Relaxed structures from a DFT study of an O vacancy holding one H in amorphous InGaZnO4 (cooled at 3 K/ps)

They can include metastable forms and reference structures, such as a clean host or a free molecule. Learned potentials proposed many of the starting structures, and made any amorphous part.

A periodic cell (Ga24HIn24O95Zn24, charge +1), relaxed in r2SCAN:
168
Lattice="12.7998 0 0 0 12.7998 0 0 0 12.7998" pbc="T T T"
In 1.528 2.46 0.068
O 7.029 11.364 0.068
O 4.128 6.418 0.275
O 1.642 11.827 0.331
O 6.422 8.692 0.392
O 9.616 10.364 0.663
O 4.534 3.433 0.813
In 9.816 6.464 0.821
O 11.498 12.251 0.783
O 1.866 4.648 0.863
Ga 3.501 8.064 0.939
O 11.352 7.72 0.989
O 1.685 8.06 1.075
O 12.541 1.986 1.17
O 9.045 4.56 1.244
O 11.772 4.857 1.179
O 4.609 10.76 1.226
Ga 3.682 4.982 1.337
In 3.327 12.454 1.317
O 5.259 0.543 1.452
O 12.624 9.796 1.528
Ga 0.256 11.545 1.486
O 2.466 1.549 1.668
Zn 9.555 12.238 1.675
O 6.458 6.121 1.812
Ga 6.287 11.745 1.763
In 10.736 3.159 1.905
Ga 5.324 2.279 2.044
Ga 0.521 5.098 2.161
O 10.004 1.238 2.314
O 7.058 2.933 2.328
Ga 7.543 4.748 2.291
In 10.568 9.212 2.333
O 8.834 7.881 2.422
Zn 6.798 8.351 2.362
O 4.348 8.176 2.584
O 7.728 12.665 2.587
Ga 0.782 8.57 2.674
In 0.834 1.508 3.056
O 3.514 5.166 3.139
O 0.538 6.654 3.111
O 6.455 10.363 3.087
O 0.373 12.148 3.239
O 10.085 11.072 3.287
O 0.656 3.722 3.411
In 4.234 10.078 3.445
O 3.289 11.953 3.454
In 8.458 1.732 3.64
O 4.677 2.571 3.731
O 2.01 9.46 3.83
O 12.012 8.785 3.87
O 10.113 3.279 4.029
Zn 2.685 3.653 4.106
O 7.826 5.025 4.091
In 4.673 6.629 4.073
In 8.116 11.287 4.128
Zn 8.468 7.026 4.226
Zn 4.025 0.765 4.291
O 6.491 7.708 4.342
Zn 6.187 3.753 4.434
O 10.388 6.305 4.376
Ga 12.014 7.033 4.431
In 11.194 12.497 4.397
O 2.315 1.733 4.583
O 12.296 1.392 4.7
Zn 11.988 3.22 4.83
In 1.456 11.298 4.977
O 9.154 0.166 5.069
O 7.214 2.348 5.211
In 9.538 4.715 5.465
O 5.35 5.14 5.468
Zn 1.841 8.315 5.485
O 8.256 9.775 5.466
O 5.434 0.015 5.567
O 4.675 10.054 5.56
O 3.413 7.25 5.705
O 0.412 7.013 5.849
In 6.381 8.954 6.027
O 12.243 11.629 6.027
O 2.157 4.105 6.061
O 11.961 4.505 6.217
O 8.489 6.48 6.325
Ga 5.948 1.603 6.36
Ga 0.828 5.329 6.424
O 2.73 12.363 6.354
In 2.263 1.661 6.641
Zn 4.059 4.28 6.602
O 1.408 9.843 6.585
Ga 4.411 11.603 6.556
Zn 6.679 5.872 6.689
O 4.318 2.383 6.843
Zn 8.713 0.574 6.881
Zn 12.24 9.836 7.043
Ga 8.998 10.027 7.145
O 10.465 9.022 7.391
O 9.537 4.032 7.513
Ga 3.881 7.281 7.459
O 5.715 7.511 7.452
Zn 9.754 7.212 7.603
O 7.178 1.437 7.69
Zn 12.143 12.776 7.666
O 8.609 11.653 7.83
O 7.406 9.394 7.932
O 0.735 1.331 8.006
O 10.243 0.981 8.136
O 3.859 5.512 8.121
Zn 11.596 4.731 8.17
O 6.467 4.831 8.332
O 0.741 5.556 8.308
O 4.93 11.172 8.286
Zn 1.9 9.869 8.531
Ga 9.968 2.665 8.726
H 2.587 3.121 8.789
Zn 8.283 4.873 8.805
O 3.115 8.285 8.78
O 0.118 9.05 8.845
O 10.987 6.401 8.88
O 11.481 11.413 8.911
Zn 6.808 11.048 8.957
Zn 2.252 4.823 9.079
O 8.49 6.809 9.3
In 6.761 7.992 9.328
O 4.599 0.88 9.357
Zn 12.784 7.179 9.376
O 11.531 3.266 9.461
In 6.693 1.84 9.602
Ga 5.109 5.158 9.551
In 9.613 12.243 9.621
Ga 4.005 11.956 9.729
Ga 3.622 2.314 9.844
O 2.279 11.352 9.781
In 0.465 2.168 9.902
O 8.529 3.077 9.878
Ga 11.531 9.779 9.881
O 7.429 12.559 10.07
O 5.1 3.379 10.161
O 5.469 6.784 10.473
Ga 9.926 6.877 10.541
O 3.21 5.335 10.647
In 3.317 7.484 10.705
O 6.585 9.645 10.655
O 9.726 10.291 10.669
O 11.313 8.087 10.837
O 2.41 1.816 11.065
O 1.167 7.187 11.14
Zn 1.061 11.864 11.228
O 0.012 0.786 11.355
O 0.616 3.793 11.384
O 4.863 11.745 11.381
O 12.397 10.427 11.515
O 10.094 0.027 11.578
O 10.153 5.34 11.58
Ga 6.508 12.671 11.692
O 6.669 1.704 11.76
In 8.733 3.712 11.928
O 6.943 4.717 11.903
Zn 1.626 5.424 11.854
Zn 11.68 4.257 11.965
O 8.605 7.413 12.032
Zn 5.628 3.322 12.09
O 3.797 8.943 12.097
In 8.207 9.505 12.121
Ga 10.737 11.144 12.167
Ga 5.301 10.061 12.278
Ga 11.408 1.061 12.548
O 10.463 2.698 12.5
In 0.005 8.458 12.481
In 6.369 6.635 12.553

A periodic cell (Ga24HIn24O95Zn24, charge +1), relaxed in HSE06:
168
Lattice="12.7998 0 0 0 12.7998 0 0 0 12.7998" pbc="T T T"
In 1.496 2.44 0.068
O 7.024 11.369 0.069
O 4.135 6.408 0.296
O 6.428 8.693 0.378
O 1.642 11.822 0.357
O 9.611 10.372 0.659
O 4.543 3.434 0.816
In 9.782 6.5 0.814
O 11.493 12.261 0.795
O 1.869 4.639 0.868
Ga 3.498 8.05 0.945
O 11.336 7.725 0.969
O 1.685 8.081 1.073
O 12.519 1.994 1.183
O 9.05 4.587 1.236
O 11.778 4.845 1.202
O 4.604 10.766 1.22
Ga 3.677 4.969 1.343
In 3.316 12.446 1.347
O 5.238 0.541 1.487
O 12.615 9.794 1.527
Ga 0.246 11.541 1.497
O 2.431 1.532 1.663
Zn 9.543 12.258 1.674
O 6.514 6.16 1.788
Ga 6.277 11.746 1.76
In 10.71 3.174 1.895
Ga 5.299 2.281 2.057
O 9.888 1.305 2.206
Ga 0.53 5.08 2.167
Ga 7.553 4.763 2.286
In 10.573 9.219 2.318
O 7.015 2.969 2.374
O 8.852 7.891 2.428
Zn 6.804 8.331 2.356
O 4.333 8.175 2.594
O 7.708 12.657 2.605
Ga 0.779 8.571 2.672
In 0.818 1.499 3.056
O 3.533 5.166 3.141
O 0.528 6.652 3.088
O 6.452 10.357 3.075
O 10.086 11.079 3.281
O 0.381 12.129 3.253
O 0.672 3.714 3.417
In 4.25 10.071 3.443
O 3.295 11.929 3.459
In 8.45 1.729 3.639
O 4.633 2.561 3.735
O 12 8.772 3.849
O 2 9.454 3.834
O 10.096 3.283 4.019
Zn 2.684 3.635 4.114
O 7.833 5.033 4.083
In 4.655 6.635 4.092
In 8.115 11.283 4.112
Zn 8.473 7.018 4.228
Zn 4 0.755 4.306
Zn 6.182 3.742 4.412
O 10.395 6.301 4.407
Ga 12.017 7.026 4.414
O 6.479 7.699 4.353
In 11.197 12.449 4.429
O 12.218 1.388 4.614
O 2.273 1.703 4.611
Zn 11.977 3.22 4.812
In 1.467 11.283 4.979
O 9.157 0.158 5.06
O 7.2 2.333 5.2
In 9.53 4.71 5.457
O 5.348 5.129 5.455
Zn 1.835 8.31 5.485
O 8.228 9.802 5.465
O 5.421 0.019 5.574
O 4.694 10.056 5.551
O 3.426 7.271 5.72
O 0.421 6.991 5.819
In 6.379 8.949 6.023
O 12.261 11.642 6.043
O 2.173 4.114 6.058
O 11.982 4.482 6.217
O 8.492 6.459 6.332
Ga 5.947 1.597 6.361
Ga 0.834 5.318 6.417
O 2.735 12.344 6.35
Zn 4.067 4.275 6.607
O 1.402 9.84 6.586
Ga 4.418 11.595 6.551
In 2.285 1.635 6.66
Zn 6.668 5.877 6.676
O 4.315 2.371 6.843
Zn 8.712 0.56 6.884
Zn 12.236 9.841 7.056
Ga 8.986 10.025 7.137
O 10.456 9.025 7.344
O 9.547 4.019 7.498
Ga 3.893 7.285 7.469
O 5.721 7.521 7.456
Zn 9.764 7.214 7.594
O 7.173 1.44 7.692
Zn 12.151 12.784 7.691
O 8.62 11.642 7.839
O 7.405 9.384 7.922
O 0.763 1.328 8.026
O 10.233 0.976 8.148
O 3.876 5.518 8.12
Zn 11.611 4.731 8.164
O 6.475 4.849 8.331
O 0.751 5.568 8.296
O 4.932 11.185 8.282
Zn 1.9 9.867 8.536
Ga 9.973 2.665 8.723
H 2.598 3.119 8.788
Zn 8.294 4.877 8.774
O 3.122 8.283 8.788
O 10.99 6.398 8.877
O 0.114 9.059 8.851
O 11.483 11.413 8.924
Zn 6.811 11.034 8.961
Zn 2.266 4.84 9.065
O 8.502 6.815 9.301
In 6.779 7.985 9.325
O 4.597 0.883 9.38
O 11.55 3.247 9.425
Zn 12.784 7.185 9.378
Ga 5.122 5.165 9.548
In 6.701 1.832 9.605
In 9.618 12.234 9.624
Ga 4.006 11.956 9.724
O 2.283 11.358 9.788
In 0.47 2.174 9.915
Ga 3.633 2.322 9.863
O 8.535 3.083 9.875
Ga 11.545 9.791 9.904
O 7.442 12.554 10.065
O 5.108 3.391 10.161
O 5.481 6.786 10.47
Ga 9.937 6.887 10.534
O 3.214 5.36 10.638
O 6.612 9.631 10.646
In 3.316 7.49 10.703
O 9.737 10.297 10.681
O 11.321 8.093 10.831
O 2.406 1.847 11.07
O 1.171 7.191 11.154
Zn 1.071 11.867 11.253
O 0.031 0.813 11.388
O 0.611 3.797 11.392
O 4.878 11.712 11.359
O 12.399 10.428 11.535
O 10.12 0.028 11.567
O 10.169 5.365 11.583
O 6.636 1.678 11.738
Ga 6.505 12.651 11.671
In 8.762 3.758 11.903
O 6.96 4.718 11.926
Zn 1.644 5.415 11.853
Zn 11.69 4.274 12.015
O 8.609 7.429 12.023
Zn 5.649 3.318 12.094
O 3.813 8.919 12.102
In 8.21 9.511 12.116
Ga 10.74 11.152 12.177
Ga 5.302 10.053 12.286
O 10.463 2.716 12.477
In 6.362 6.639 12.543
In 0.003 8.45 12.485
Ga 11.399 1.075 12.556

A periodic cell (Ga24HIn24O95Zn24, net moment 1 μB), relaxed in r2SCAN:
168
Lattice="12.7998 0 0 0 12.7998 0 0 0 12.7998" pbc="T T T"
In 1.549 2.475 0.236
O 4.084 6.469 0.226
O 6.407 8.72 0.348
O 1.645 11.826 0.385
O 9.581 10.425 0.659
In 9.955 6.381 0.76
O 11.523 12.262 0.788
O 4.564 3.548 0.897
O 1.816 4.706 0.917
O 11.351 7.79 0.947
Ga 3.495 8.112 0.933
O 1.677 8.033 1.141
O 4.6 10.91 1.118
In 3.365 12.69 1.095
O 12.54 1.964 1.213
O 8.991 4.533 1.166
Ga 3.646 5.07 1.339
O 5.299 0.67 1.439
O 11.678 4.966 1.369
Ga 0.276 11.574 1.549
O 12.631 9.824 1.551
Ga 6.287 11.835 1.675
Zn 9.546 12.29 1.668
In 10.769 3.163 1.821
O 6.459 6.186 1.758
O 2.46 1.627 1.944
O 9.856 1.344 2.15
Ga 5.226 2.353 2.136
Ga 7.527 4.806 2.244
Ga 0.484 5.13 2.25
Zn 6.768 8.354 2.306
In 10.536 9.254 2.29
O 8.884 7.858 2.403
O 6.96 3.033 2.484
O 4.368 8.24 2.565
O 7.7 12.708 2.592
Ga 0.737 8.585 2.713
O 6.455 10.389 2.964
O 3.516 5.232 3.135
O 0.42 6.683 3.231
In 0.851 1.494 3.255
In 4.247 10.181 3.344
O 10.028 11.104 3.271
O 0.343 12.143 3.312
O 0.662 3.716 3.443
O 3.259 12.006 3.413
In 8.468 1.766 3.629
O 4.592 2.596 3.829
O 1.994 9.465 3.831
O 11.931 8.842 3.868
O 10.102 3.366 3.98
O 7.867 5.151 4.023
In 4.66 6.658 4.092
In 8.037 11.303 4.117
Zn 2.658 3.663 4.16
Zn 8.457 7.074 4.151
O 6.513 7.689 4.313
Zn 3.881 0.797 4.351
Zn 6.179 3.78 4.403
In 11.163 12.422 4.451
O 12.09 1.423 4.632
Ga 11.93 7.151 4.563
Zn 11.97 3.271 4.84
O 2.238 1.774 4.927
O 10.254 6.605 5.045
In 1.489 11.29 4.985
O 9.107 0.186 5.061
O 7.33 2.496 5.272
O 8.213 9.726 5.394
O 5.519 0.047 5.492
In 9.367 4.614 5.472
O 5.333 5.119 5.466
Zn 1.895 8.347 5.488
O 4.783 10.069 5.456
O 3.523 7.4 5.739
O 2.28 4.609 5.836
O 0.354 7.209 5.954
In 6.361 8.86 6.032
O 12.246 11.567 6.019
O 12.054 4.59 6.168
Ga 6.038 1.621 6.308
O 2.847 12.25 6.333
Ga 0.852 5.501 6.427
Ga 4.551 11.581 6.475
Zn 3.987 4.22 6.58
O 1.426 9.851 6.605
O 8.341 6.058 6.708
O 4.459 2.4 6.838
Zn 8.727 0.563 6.911
Zn 6.48 5.653 6.889
In 2.532 1.416 7.045
Zn 12.255 9.746 6.999
Ga 8.99 9.961 7.065
Zn 9.979 7.1 7.172
O 10.467 8.96 7.214
O 9.674 3.854 7.463
Ga 3.885 7.216 7.507
O 5.735 7.413 7.498
O 7.137 1.356 7.747
O 8.669 11.595 7.731
Zn 12.12 12.659 7.673
O 7.399 9.354 7.895
O 0.666 1.166 7.977
Zn 11.619 4.705 8.077
O 3.926 5.449 8.131
O 10.273 0.924 8.166
O 4.976 11.198 8.234
H 2.246 3.179 8.272
O 0.751 5.609 8.329
Zn 1.861 9.75 8.536
O 6.482 4.499 8.596
Zn 8.433 5.008 8.576
Ga 10.059 2.602 8.767
O 10.883 6.346 8.762
O 3.138 8.236 8.812
O 0.074 8.969 8.811
Zn 6.831 11.023 8.909
O 11.447 11.299 8.89
O 3.638 0.797 9.029
Zn 2.249 4.653 8.99
In 6.746 7.972 9.338
In 6.723 2.404 9.435
O 8.381 6.748 9.446
Zn 12.736 7.119 9.372
O 11.625 3.278 9.492
Ga 3.88 11.856 9.61
In 9.613 12.163 9.592
Ga 4.986 5.04 9.689
In 0.601 2.15 9.794
O 8.677 3.154 9.876
Ga 11.536 9.716 9.896
O 2.236 11.11 9.872
O 7.543 12.456 9.981
O 4.823 3.195 10.208
Ga 3.352 2.014 10.352
O 5.435 6.731 10.478
Ga 9.893 6.861 10.485
O 3.147 5.296 10.595
O 6.573 9.625 10.636
O 9.743 10.235 10.71
In 3.316 7.453 10.752
O 11.333 7.998 10.785
O 1.174 7.174 11.178
O 4.889 11.804 11.186
Zn 1.087 11.799 11.286
O 0.24 0.85 11.394
O 0.704 3.698 11.433
Zn 11.631 4.065 11.448
O 10.273 0.023 11.482
O 6.694 1.74 11.521
O 10.206 5.328 11.536
O 12.404 10.379 11.523
Ga 6.559 12.704 11.484
In 8.713 3.733 11.918
O 6.841 4.621 11.878
Zn 1.586 5.394 11.859
O 3.172 1.503 12.085
Zn 5.526 3.167 12.13
O 8.622 7.383 12.089
O 3.776 8.996 12.09
In 8.199 9.493 12.119
Ga 5.293 10.13 12.217
Ga 10.76 11.144 12.174
O 10.518 2.696 12.4
Ga 11.519 1.066 12.515
In 6.414 6.622 12.493
In 0.052 8.454 12.496
O 7.002 11.443 12.769

A periodic cell (Ga24HIn24O95Zn24, net moment 1 μB), relaxed in HSE06:
168
Lattice="12.7998 0 0 0 12.7998 0 0 0 12.7998" pbc="T T T"
In 1.536 2.452 0.22
O 4.087 6.464 0.249
O 6.422 8.716 0.34
O 1.643 11.846 0.407
O 9.58 10.423 0.655
In 9.964 6.385 0.757
O 11.517 12.27 0.793
O 4.588 3.553 0.902
O 1.821 4.7 0.927
O 11.347 7.797 0.933
Ga 3.499 8.105 0.942
O 1.681 8.066 1.142
O 4.608 10.908 1.111
O 12.524 1.973 1.197
O 8.996 4.55 1.16
In 3.356 12.666 1.169
Ga 3.649 5.058 1.348
O 11.665 4.96 1.392
O 5.287 0.665 1.455
O 12.624 9.829 1.554
Ga 0.267 11.577 1.557
O 6.499 6.198 1.742
Ga 6.288 11.837 1.667
Zn 9.548 12.306 1.669
In 10.757 3.162 1.809
O 2.43 1.616 1.932
O 9.812 1.377 2.127
Ga 5.233 2.352 2.137
Ga 7.536 4.806 2.246
Ga 0.482 5.119 2.246
Zn 6.781 8.347 2.301
In 10.54 9.257 2.279
O 8.899 7.87 2.414
O 6.957 3.043 2.498
O 4.353 8.247 2.581
O 7.699 12.703 2.594
Ga 0.733 8.592 2.713
O 6.459 10.395 2.96
O 3.542 5.238 3.139
O 0.414 6.682 3.207
In 0.848 1.494 3.254
In 4.271 10.181 3.349
O 10.038 11.111 3.266
O 0.356 12.139 3.32
O 0.665 3.711 3.441
O 3.293 11.999 3.389
In 8.465 1.766 3.638
O 4.578 2.59 3.818
O 11.919 8.827 3.849
O 1.973 9.473 3.847
O 10.087 3.367 3.987
O 7.875 5.148 4.023
In 4.647 6.666 4.116
Zn 8.459 7.063 4.142
In 8.05 11.301 4.097
Zn 2.656 3.661 4.161
O 6.503 7.684 4.326
Zn 3.874 0.794 4.362
Zn 6.167 3.768 4.405
Ga 11.934 7.142 4.545
In 11.161 12.417 4.455
O 12.061 1.421 4.576
Zn 11.96 3.268 4.822
O 2.222 1.762 4.928
O 10.268 6.587 5.042
In 1.463 11.273 4.998
O 9.108 0.181 5.057
O 7.306 2.469 5.265
O 8.187 9.753 5.395
O 5.496 0.047 5.512
In 9.371 4.617 5.471
O 5.335 5.118 5.469
Zn 1.881 8.349 5.499
O 4.789 10.07 5.454
O 2.288 4.607 5.838
O 3.52 7.413 5.754
O 0.36 7.18 5.927
In 6.359 8.867 6.027
O 12.241 11.589 6.02
O 12.069 4.558 6.177
Ga 6.025 1.612 6.322
O 2.832 12.243 6.308
Ga 0.852 5.484 6.423
Ga 4.535 11.575 6.473
Zn 3.991 4.22 6.592
O 1.401 9.852 6.617
O 8.352 6.051 6.707
O 4.439 2.389 6.827
Zn 8.717 0.553 6.918
Zn 6.485 5.669 6.882
In 2.523 1.404 7.038
Zn 12.23 9.78 7.035
Ga 8.976 9.963 7.057
Zn 9.997 7.1 7.162
O 10.452 8.965 7.179
O 9.675 3.848 7.459
Ga 3.896 7.226 7.515
O 5.741 7.428 7.498
O 8.685 11.59 7.733
Zn 12.106 12.678 7.683
O 7.127 1.37 7.761
O 7.391 9.353 7.887
O 0.672 1.173 7.981
Zn 11.623 4.698 8.078
O 3.938 5.463 8.132
O 10.26 0.925 8.181
O 4.963 11.204 8.229
H 2.282 3.177 8.296
O 0.749 5.613 8.322
Zn 1.856 9.741 8.549
O 6.488 4.515 8.598
Zn 8.442 5.021 8.566
Ga 10.053 2.605 8.769
O 10.879 6.338 8.76
O 3.144 8.233 8.823
O 0.066 8.971 8.824
Zn 6.818 11.009 8.914
O 11.449 11.284 8.883
O 3.618 0.796 9.029
Zn 2.256 4.681 8.988
In 6.758 7.97 9.336
In 6.726 2.44 9.43
Zn 12.73 7.119 9.373
O 11.629 3.264 9.486
O 8.389 6.759 9.451
Ga 3.874 11.859 9.609
In 9.62 12.145 9.593
Ga 4.991 5.058 9.687
In 0.604 2.147 9.796
O 8.678 3.162 9.881
Ga 11.545 9.717 9.92
O 2.236 11.113 9.877
O 7.569 12.41 9.988
O 4.82 3.218 10.192
Ga 3.357 2.03 10.336
O 5.449 6.736 10.482
Ga 9.898 6.865 10.489
O 3.157 5.325 10.592
O 6.596 9.603 10.638
O 9.761 10.229 10.72
In 3.318 7.462 10.757
O 11.339 7.993 10.783
O 1.184 7.179 11.198
O 4.906 11.775 11.159
Zn 1.098 11.8 11.306
O 0.237 0.856 11.393
O 0.706 3.702 11.435
Zn 11.629 4.044 11.436
O 10.291 0.011 11.472
O 6.653 1.717 11.471
O 10.22 5.335 11.537
O 12.407 10.373 11.541
Ga 6.559 12.686 11.46
In 8.728 3.771 11.91
O 6.851 4.617 11.886
Zn 1.607 5.389 11.866
O 3.165 1.542 12.066
Zn 5.525 3.161 12.119
O 8.634 7.383 12.093
O 3.797 8.977 12.098
In 8.208 9.486 12.117
Ga 5.304 10.124 12.221
Ga 10.763 11.142 12.182
O 10.502 2.695 12.389
Ga 11.515 1.068 12.508
In 6.422 6.621 12.493
In 0.057 8.449 12.502
O 6.997 11.445 12.764

A periodic cell (Ga24HIn24O95Zn24, charge -1), relaxed in r2SCAN:
168
Lattice="12.7998 0 0 0 12.7998 0 0 0 12.7998" pbc="T T T"
O 4.097 6.488 0.224
In 1.538 2.51 0.25
O 1.659 11.785 0.321
O 6.397 8.731 0.367
O 9.574 10.431 0.673
In 3.43 12.761 0.713
In 9.934 6.376 0.77
O 11.547 12.248 0.785
O 4.545 3.538 0.879
O 1.831 4.733 0.938
O 11.328 7.795 0.933
Ga 3.492 8.119 0.948
O 4.566 10.946 1.132
O 12.529 1.956 1.217
O 8.981 4.523 1.173
O 1.675 8.016 1.153
Ga 3.664 5.082 1.325
O 5.316 0.68 1.364
O 11.654 4.977 1.411
Ga 0.321 11.565 1.532
O 12.64 9.816 1.555
Ga 6.264 11.836 1.691
Zn 9.543 12.279 1.679
In 10.77 3.151 1.825
O 6.466 6.194 1.757
O 2.47 1.523 1.869
O 9.825 1.338 2.12
Ga 5.221 2.341 2.109
Ga 7.515 4.801 2.246
Ga 0.482 5.131 2.253
Zn 6.738 8.342 2.328
In 10.53 9.249 2.298
O 8.883 7.848 2.418
O 6.948 3.03 2.479
O 4.37 8.248 2.578
O 7.672 12.707 2.619
Ga 0.732 8.575 2.728
O 6.434 10.39 2.973
O 3.579 5.214 3.119
In 0.891 1.453 3.231
O 0.421 6.673 3.251
O 10.008 11.094 3.282
O 0.356 12.112 3.302
O 0.677 3.692 3.414
In 4.228 10.187 3.373
In 8.473 1.759 3.625
O 3.217 11.951 3.652
O 4.598 2.562 3.801
O 1.983 9.426 3.849
O 11.912 8.819 3.871
O 10.109 3.353 3.98
O 7.861 5.15 4.019
Zn 2.647 3.683 4.147
In 4.638 6.653 4.134
In 8.009 11.308 4.146
Zn 8.454 7.061 4.165
O 6.506 7.683 4.33
Zn 3.889 0.805 4.374
Zn 6.144 3.76 4.403
In 11.189 12.39 4.447
O 12.088 1.408 4.566
Ga 11.931 7.133 4.584
Zn 11.987 3.25 4.827
O 2.239 1.807 4.909
In 1.549 11.303 5.015
O 9.124 0.181 5.065
O 10.26 6.565 5.065
O 7.376 2.533 5.266
O 8.199 9.72 5.41
O 5.596 0.031 5.504
In 9.322 4.569 5.473
O 5.33 5.107 5.476
Zn 1.888 8.332 5.511
O 4.805 10.1 5.49
O 2.378 4.871 5.673
O 3.582 7.502 5.769
O 0.339 7.208 5.992
O 12.259 11.556 6.029
In 6.338 8.849 6.055
O 12.132 4.535 6.178
Ga 6.103 1.618 6.303
Ga 0.893 5.495 6.44
O 2.857 12.286 6.441
Ga 4.566 11.619 6.499
Zn 3.932 4.192 6.57
O 1.44 9.854 6.619
O 8.336 6.035 6.712
O 4.532 2.402 6.767
Zn 8.769 0.545 6.918
Zn 6.467 5.633 6.901
Zn 12.264 9.733 7.005
In 2.525 1.465 7.068
Ga 8.988 9.944 7.077
Zn 9.989 7.07 7.175
O 10.467 8.941 7.217
O 9.698 3.844 7.462
Ga 3.883 7.193 7.533
O 5.739 7.396 7.528
H 2.309 3.283 7.672
O 8.671 11.582 7.744
Zn 12.14 12.636 7.706
O 7.195 1.37 7.752
O 7.394 9.352 7.913
O 0.638 1.156 7.995
Zn 11.649 4.678 8.07
O 3.914 5.425 8.137
O 10.271 0.912 8.2
O 0.805 5.548 8.345
O 4.98 11.23 8.27
Zn 1.882 9.764 8.545
O 6.494 4.513 8.607
Zn 8.442 5.001 8.582
Ga 10.063 2.597 8.782
O 10.914 6.324 8.761
O 3.145 8.238 8.828
O 0.091 8.955 8.819
Zn 6.823 11.025 8.915
O 11.431 11.267 8.893
O 3.704 0.87 9.042
Zn 2.25 4.455 9.005
In 6.706 2.412 9.423
O 8.405 6.768 9.421
Zn 12.772 7.092 9.359
In 6.749 7.973 9.356
O 11.619 3.282 9.514
Ga 3.876 11.939 9.62
In 9.605 12.151 9.608
Ga 4.978 5.051 9.687
In 0.641 2.205 9.803
O 8.67 3.165 9.873
Ga 11.532 9.688 9.895
O 2.241 11.151 9.86
O 7.529 12.444 10.003
O 4.838 3.217 10.204
Ga 3.231 2.169 10.261
O 5.44 6.735 10.486
Ga 9.897 6.852 10.484
O 3.14 5.3 10.597
O 6.545 9.636 10.654
O 9.732 10.223 10.725
In 3.312 7.446 10.764
O 11.33 7.985 10.784
O 1.17 7.185 11.183
Zn 1.034 11.816 11.236
O 4.84 11.863 11.258
O 0.214 0.858 11.369
O 10.256 0.009 11.5
O 6.727 1.762 11.533
Zn 11.573 4.067 11.46
O 10.156 5.326 11.549
O 12.392 10.366 11.516
Ga 6.558 12.725 11.507
O 0.615 3.744 11.556
Zn 1.569 5.393 11.847
In 8.673 3.693 11.935
O 6.826 4.622 11.9
O 3.153 1.558 12.014
Zn 5.497 3.164 12.106
O 8.6 7.392 12.09
O 3.768 9.004 12.103
In 8.187 9.501 12.132
Ga 5.286 10.132 12.236
Ga 10.76 11.134 12.185
O 10.485 2.677 12.412
Ga 11.519 1.06 12.513
In 6.417 6.628 12.498
In 0.052 8.452 12.505
O 6.988 11.443 12.782
